Relaxed structures from a DFT study of gaseous CrO2(OH); name: hydroxodioxochromium

They can include metastable forms and fragments. An ion may have rearranged or come apart. Learned potentials proposed many of the starting structures.

The neutral form of CrO2(OH) (1 Cr, 1 H and 3 O atoms, doublet), relaxed in ωB97X-D3(BJ):
5
pbc="F F F"
Cr 0.112 0.433 -0.242
O 0.372 0.912 -1.699
O 0.36 1.466 0.897
O -0.354 -1.224 0.081
H -0.49 -1.586 0.963

The cation of CrO2(OH) (1 Cr, 1 H and 3 O atoms, charge +1, singlet), relaxed in ωB97X-D3(BJ):
5
pbc="F F F"
Cr -0.217 0.569 -0.191
O 0.48 0.938 -1.487
O 0.491 1.236 0.972
O -0.427 -1.098 -0.048
H -0.327 -1.645 0.754

The anion of CrO2(OH) (1 Cr, 1 H and 3 O atoms, charge -1, triplet), relaxed in ωB97X-D3(BJ):
5
pbc="F F F"
Cr 0.127 0.438 -0.34
O 0.289 0.669 -1.926
O 0.341 1.52 0.84
O -0.361 -1.293 0.234
H -0.396 -1.333 1.192
